Relaxed structures: R-3m NaYS2(0001) on R-3m RbDyS2(0001)

2 cells of NaYS2(0001) on 2 of RbDyS2(0001), with [11-20] along [11-20]; the film is strained by +2.1% and +2.1% in the plane and −1.6% along its normal. The learned potential PET-MAD placed the film on the substrate, for up to three pairs of terminations. DFT then relaxed up to 6 Å on each side of the interface, with the rest of the substrate held and the rest of the film rigid, and the same atoms of each slab alone.

The interface (6 Dy, 6 Na, 6 Rb, 24 S and 6 Y atoms), relaxed in r2SCAN+rVV10:
48
Lattice="-2.0206 3.4999 0 -6.0619 -3.4999 0 0 0 56" pbc="T T F"
Rb -4.067 -0.015 7.177
S -2.032 -1.171 9.227
S -6.06 -1.163 9.251
Dy -4.064 -2.344 10.73
Dy -2.01 1.172 10.688
S -4.03 0.01 12.197
S -0.017 -0.007 12.195
Rb -6.062 -1.167 14.506
Rb -2.021 -1.167 14.506
S -4.041 -2.333 16.839
S -2.021 1.167 16.839
Dy -4.041 0 18.31
Dy 0 0 18.31
S -6.062 -1.167 19.782
S -2.021 -1.167 19.782
Rb -4.041 -2.333 22.115
Rb -2.021 1.167 22.115
S -2.045 3.484 24.43
S -4.02 0.008 24.464
Dy -6.071 -1.176 25.901
Dy -4.034 2.332 25.953
S -4.092 -2.363 27.359
S -1.969 1.195 27.448
Rb -4.061 -0.015 29.488
Na -2.058 3.46 29.502
S -6.15 -1.222 31.527
S -4.026 2.336 31.616
Y -6.108 1.132 33.026
Y -2.047 1.142 33.085
S -4.101 -0.038 34.509
S -2.034 3.486 34.548
Na -6.096 -1.194 36.298
Na -4.075 2.305 36.298
S -6.096 1.137 38.043
S -2.054 1.137 38.043
Y -4.074 -0.028 39.524
Y -2.053 3.472 39.524
S -6.095 -1.194 41.005
S -4.075 2.305 41.005
Na -6.096 1.139 42.751
Na -2.055 1.139 42.751
S -4.049 -0.013 44.515
S -2.082 3.456 44.514
Y -6.074 -1.183 45.944
Y -4.1 2.289 46.031
S -6.115 1.129 47.433
S -2.026 1.156 47.505
Na -2.024 3.49 48.823

The strained slab of R-3m NaYS2(0001) alone (6 Na, 12 S and 6 Y atoms), relaxed in r2SCAN+rVV10:
24
Lattice="-2.0206 3.4999 0 -6.0619 -3.4999 0 0 0 32" pbc="T T F"
Na -2.088 3.452 6.703
S -6.123 -1.211 8.022
S -4.056 2.317 8.096
Y -6.072 1.15 9.497
Y -2.077 1.125 9.583
S -4.102 -0.043 11.013
S -2.028 3.489 11.016
Na -6.096 -1.194 12.772
Na -4.075 2.305 12.772
S -6.096 1.137 14.517
S -2.054 1.137 14.517
Y -4.074 -0.028 15.998
Y -2.053 3.472 15.998
S -6.095 -1.194 17.48
S -4.075 2.305 17.48
Na -6.096 1.139 19.225
Na -2.055 1.139 19.225
S -4.049 -0.013 20.989
S -2.082 3.456 20.988
Y -6.074 -1.183 22.418
Y -4.1 2.289 22.505
S -6.115 1.129 23.907
S -2.026 1.156 23.979
Na -2.024 3.49 25.297
